Relaxed surfaces of NaNiVO4 (R-3)

Miller indices refer to the conventional cell with roughly a = 5.0 Å, c = 26.4 Å. A slab's termination, or an adsorbate's site, needn't be the most stable one. Unless it was free, the lattice is the bulk crystal's, which may come from another functional.

A (0001) slab with H2O added as an adsorbate (2 H, 6 Na, 6 Ni, 25 O and 6 V atoms), relaxed in r2SCAN with the first 21 atoms held:
45
Lattice="0 8.6162 0 -7.4618 4.3081 0 0 0 21.5935" pbc="T T F"
O 0 0 6.168
O -2.487 4.308 6.168
O -4.975 8.616 6.168
Na -2.487 1.436 6.547
Na -4.975 5.744 6.547
Na 0 5.744 6.547
V 0 0 7.821
V -2.487 4.308 7.821
V -4.975 8.616 7.821
O -0.865 1.416 8.364
O -3.281 2.851 8.364
O -5.803 4.35 8.364
O -0.828 4.35 8.364
O -3.353 5.724 8.364
O -5.768 7.159 8.364
O -0.794 7.159 8.364
O -3.315 8.658 8.364
O -5.84 10.032 8.364
Ni -4.975 2.872 9.483
Ni 0 2.872 9.483
Ni -2.487 7.18 9.483
Ni -2.489 1.439 9.583
Ni -4.975 5.738 9.611
Ni -7.459 10.057 9.634
O -1.629 2.896 10.682
O -4.133 4.264 10.728
O -6.673 5.758 10.733
O -4.11 7.198 10.709
O -1.644 8.582 10.668
O -4.177 10.06 10.694
O -1.691 5.783 10.756
O -6.642 8.569 10.77
O -6.607 11.523 10.782
V -0.02 0.012 11.283
V -2.478 4.307 11.262
V -4.965 8.612 11.266
Na -0.129 2.844 12.556
Na -2.502 7.307 12.558
Na -4.576 2.661 12.722
O -2.446 4.193 12.914
O -4.837 8.629 12.914
O -0.216 8.735 12.947
H -6.526 3.884 14.025
O -5.75 3.471 14.482
H -5.43 4.123 15.107

A (0001) slab (6 Na, 6 Ni, 24 O and 6 V atoms), relaxed in r2SCAN with the first 21 atoms held:
42
Lattice="0 8.6162 0 -7.4618 4.3081 0 0 0 21.5935" pbc="T T F"
O 0 0 6.168
O -2.487 4.308 6.168
O -4.975 8.616 6.168
Na -2.487 1.436 6.547
Na -4.975 5.744 6.547
Na 0 5.744 6.547
V 0 0 7.821
V -2.487 4.308 7.821
V -4.975 8.616 7.821
O -0.865 1.416 8.364
O -3.281 2.851 8.364
O -5.803 4.35 8.364
O -0.828 4.35 8.364
O -3.353 5.724 8.364
O -5.768 7.159 8.364
O -0.794 7.159 8.364
O -3.315 8.658 8.364
O -5.84 10.032 8.364
Ni -4.975 2.872 9.483
Ni 0 2.872 9.483
Ni -2.487 7.18 9.483
Ni -2.487 1.436 9.603
Ni -4.975 5.745 9.611
Ni 0 5.744 9.616
O -1.625 2.893 10.717
O -4.147 4.266 10.728
O -6.668 5.764 10.729
O -1.694 5.768 10.742
O -4.111 7.204 10.73
O -6.636 8.574 10.738
O -1.656 8.576 10.718
O -4.18 10.074 10.717
O -6.592 11.506 10.74
V -2.489 4.305 11.272
V -4.973 8.621 11.271
V -0.001 8.615 11.272
Na -0.037 2.851 12.543
Na -2.482 7.224 12.54
Na -4.928 2.845 12.553
O -2.489 4.267 12.924
O -4.945 8.642 12.924
O -0.034 8.631 12.925
